Relaxed structures from a DFT study of CH2CHCCH adsorbed on Ir(211)

They can include metastable forms and reference structures, such as a clean host or a free molecule. Learned potentials proposed many of the starting structures, and made any amorphous part.

A slab (C4H4Ir72), relaxed in rev-vdW-DF2 with the first 36 atoms held:
80
Lattice="10.5678 0 0 -2.1136 10.3543 0 0 0 25" pbc="T T F"
Ir 9.511 0.863 6
Ir 7.397 2.589 6
Ir 5.284 4.314 6
Ir 3.17 6.04 6
Ir 1.057 7.766 6
Ir -1.057 9.492 6
Ir 3.523 0 6.788
Ir 1.409 1.726 6.788
Ir -0.705 3.451 6.788
Ir 7.75 5.177 6.788
Ir 5.636 6.903 6.788
Ir 3.523 8.629 6.788
Ir 5.988 0.863 7.575
Ir 3.875 2.589 7.575
Ir 1.761 4.314 7.575
Ir -0.352 6.04 7.575
Ir 8.102 7.766 7.575
Ir 5.988 9.492 7.575
Ir 0 0 8.363
Ir 8.454 1.726 8.363
Ir 6.341 3.451 8.363
Ir 4.227 5.177 8.363
Ir 2.114 6.903 8.363
Ir 0 8.629 8.363
Ir 2.466 0.863 9.151
Ir 0.352 2.589 9.151
Ir 8.806 4.314 9.151
Ir 6.693 6.04 9.151
Ir 4.579 7.766 9.151
Ir 2.466 9.492 9.151
Ir 7.045 0 9.938
Ir 4.932 1.726 9.938
Ir 2.818 3.451 9.938
Ir 0.705 5.177 9.938
Ir -1.409 6.903 9.938
Ir 7.045 8.629 9.938
Ir 9.489 0.838 10.718
Ir 7.383 2.567 10.714
Ir 5.269 4.3 10.707
Ir 3.153 6.021 10.714
Ir 1.042 7.749 10.715
Ir -1.071 9.474 10.717
Ir 1.385 1.703 11.459
Ir 9.847 3.422 11.458
Ir 7.74 5.153 11.456
Ir 5.601 6.863 11.469
Ir 3.486 8.586 11.473
Ir 1.393 10.332 11.453
Ir 3.885 2.593 12.243
Ir 1.762 4.318 12.236
Ir 5.979 0.879 12.277
Ir -0.338 6.044 12.258
Ir 8.111 7.772 12.25
Ir 5.989 9.496 12.256
Ir 8.448 1.731 13.141
Ir 6.336 3.458 13.079
Ir 0.017 8.615 13.134
Ir -2.102 10.352 13.127
Ir 4.267 5.206 13.243
Ir 2.15 6.924 13.3
Ir 2.457 0.804 13.766
Ir 0.3 2.567 13.781
Ir 8.783 4.292 13.784
Ir 6.735 6.041 13.787
Ir 4.62 7.818 13.796
Ir 2.46 9.524 13.804
Ir 2.672 3.275 14.527
Ir 0.653 5.114 14.508
Ir 9.111 6.839 14.499
Ir 7.023 8.58 14.503
Ir 4.902 10.318 14.509
Ir 4.876 1.744 14.552
C 3.511 5.14 15.144
C 2.386 6.086 15.206
H 5.993 3.783 15.874
C 5.053 3.257 16.102
C 3.859 4.139 16.125
H 2.274 6.737 16.087
H 5.141 2.667 17.026
H 3.271 4.15 17.053

A slab (C4H4Ir72), relaxed in rev-vdW-DF2 with the first 36 atoms held:
80
Lattice="10.5678 0 0 -2.1136 10.3543 0 0 0 25" pbc="T T F"
Ir 9.511 0.863 6
Ir 7.397 2.589 6
Ir 5.284 4.314 6
Ir 3.17 6.04 6
Ir 1.057 7.766 6
Ir -1.057 9.492 6
Ir 3.523 0 6.788
Ir 1.409 1.726 6.788
Ir -0.705 3.451 6.788
Ir 7.75 5.177 6.788
Ir 5.636 6.903 6.788
Ir 3.523 8.629 6.788
Ir 5.988 0.863 7.575
Ir 3.875 2.589 7.575
Ir 1.761 4.314 7.575
Ir -0.352 6.04 7.575
Ir 8.102 7.766 7.575
Ir 5.988 9.492 7.575
Ir 0 0 8.363
Ir 8.454 1.726 8.363
Ir 6.341 3.451 8.363
Ir 4.227 5.177 8.363
Ir 2.114 6.903 8.363
Ir 0 8.629 8.363
Ir 2.466 0.863 9.151
Ir 0.352 2.589 9.151
Ir 8.806 4.314 9.151
Ir 6.693 6.04 9.151
Ir 4.579 7.766 9.151
Ir 2.466 9.492 9.151
Ir 7.045 0 9.938
Ir 4.932 1.726 9.938
Ir 2.818 3.451 9.938
Ir 0.705 5.177 9.938
Ir -1.409 6.903 9.938
Ir 7.045 8.629 9.938
Ir 9.497 0.84 10.716
Ir 7.387 2.566 10.711
Ir 5.265 4.294 10.718
Ir 3.158 6.014 10.718
Ir 1.043 7.753 10.709
Ir -1.074 9.469 10.718
Ir 1.394 1.702 11.461
Ir 9.851 3.422 11.455
Ir 7.731 5.156 11.45
Ir 5.601 6.857 11.472
Ir 3.501 8.605 11.451
Ir 1.392 10.341 11.463
Ir 1.766 4.32 12.25
Ir -0.34 6.05 12.249
Ir 5.971 0.886 12.283
Ir 3.882 2.585 12.28
Ir 8.107 7.77 12.252
Ir 5.99 9.503 12.259
Ir 0.008 0.003 13.145
Ir 8.439 1.725 13.127
Ir 6.374 3.467 13.079
Ir 2.121 6.894 13.118
Ir 0.016 8.623 13.154
Ir 4.256 5.196 13.302
Ir 2.429 0.817 13.773
Ir 0.324 2.564 13.777
Ir 8.806 4.304 13.774
Ir 6.736 6.046 13.785
Ir 4.569 7.79 13.778
Ir 2.456 9.466 13.763
Ir 0.626 5.105 14.494
Ir 9.126 6.836 14.5
Ir 7 8.576 14.499
Ir 4.904 10.266 14.496
Ir 5.001 1.664 14.617
Ir 2.651 3.397 14.578
C 4.188 4.737 15.292
C 4.409 3.415 15.698
H 4.043 5.533 16.031
C 5.101 2.577 16.605
C 4.625 1.235 16.734
H 3.552 1.046 16.806
H 6.068 2.894 17.007
H 5.267 0.508 17.235

A slab (C4H4Ir72), relaxed in rev-vdW-DF2 with the first 36 atoms held:
80
Lattice="10.5678 0 0 -2.1136 10.3543 0 0 0 25" pbc="T T F"
Ir 9.511 0.863 6
Ir 7.397 2.589 6
Ir 5.284 4.314 6
Ir 3.17 6.04 6
Ir 1.057 7.766 6
Ir -1.057 9.492 6
Ir 3.523 0 6.788
Ir 1.409 1.726 6.788
Ir -0.705 3.451 6.788
Ir 7.75 5.177 6.788
Ir 5.636 6.903 6.788
Ir 3.523 8.629 6.788
Ir 5.988 0.863 7.575
Ir 3.875 2.589 7.575
Ir 1.761 4.314 7.575
Ir -0.352 6.04 7.575
Ir 8.102 7.766 7.575
Ir 5.988 9.492 7.575
Ir 0 0 8.363
Ir 8.454 1.726 8.363
Ir 6.341 3.451 8.363
Ir 4.227 5.177 8.363
Ir 2.114 6.903 8.363
Ir 0 8.629 8.363
Ir 2.466 0.863 9.151
Ir 0.352 2.589 9.151
Ir 8.806 4.314 9.151
Ir 6.693 6.04 9.151
Ir 4.579 7.766 9.151
Ir 2.466 9.492 9.151
Ir 7.045 0 9.938
Ir 4.932 1.726 9.938
Ir 2.818 3.451 9.938
Ir 0.705 5.177 9.938
Ir -1.409 6.903 9.938
Ir 7.045 8.629 9.938
Ir 9.496 0.851 10.723
Ir 7.382 2.578 10.716
Ir 5.269 4.299 10.712
Ir 3.159 6.022 10.712
Ir 1.049 7.754 10.71
Ir -1.06 9.479 10.713
Ir 1.392 1.701 11.456
Ir 9.834 3.433 11.476
Ir 7.72 5.151 11.48
Ir 5.624 6.87 11.471
Ir 3.508 8.596 11.464
Ir 1.389 10.326 11.455
Ir 5.988 0.859 12.239
Ir -0.358 6.033 12.249
Ir 8.103 7.76 12.243
Ir 5.988 9.499 12.25
Ir 3.889 2.583 12.257
Ir 1.77 4.319 12.251
Ir 8.492 1.708 13.128
Ir 4.228 5.159 13.11
Ir 2.12 6.899 13.149
Ir -2.108 10.34 13.138
Ir 6.338 3.43 13.171
Ir 0 8.623 13.158
Ir 2.438 0.835 13.783
Ir 0.369 2.575 13.781
Ir 4.573 7.72 13.775
Ir 2.444 9.456 13.767
Ir 8.827 4.348 13.892
Ir 6.7 6.067 13.879
Ir 2.77 3.372 14.498
Ir 0.701 5.108 14.506
Ir -1.406 6.918 14.504
Ir 6.982 8.611 14.498
Ir 4.879 10.287 14.523
Ir 4.849 1.634 14.557
C 7.061 2.92 15.008
C 6.741 1.652 15.584
C 7.66 4.05 15.704
C 6.774 5.253 15.843
H 5.73 4.996 16.093
H 8.303 3.804 16.564
H 7.173 5.975 16.568
H 6.819 1.568 16.681
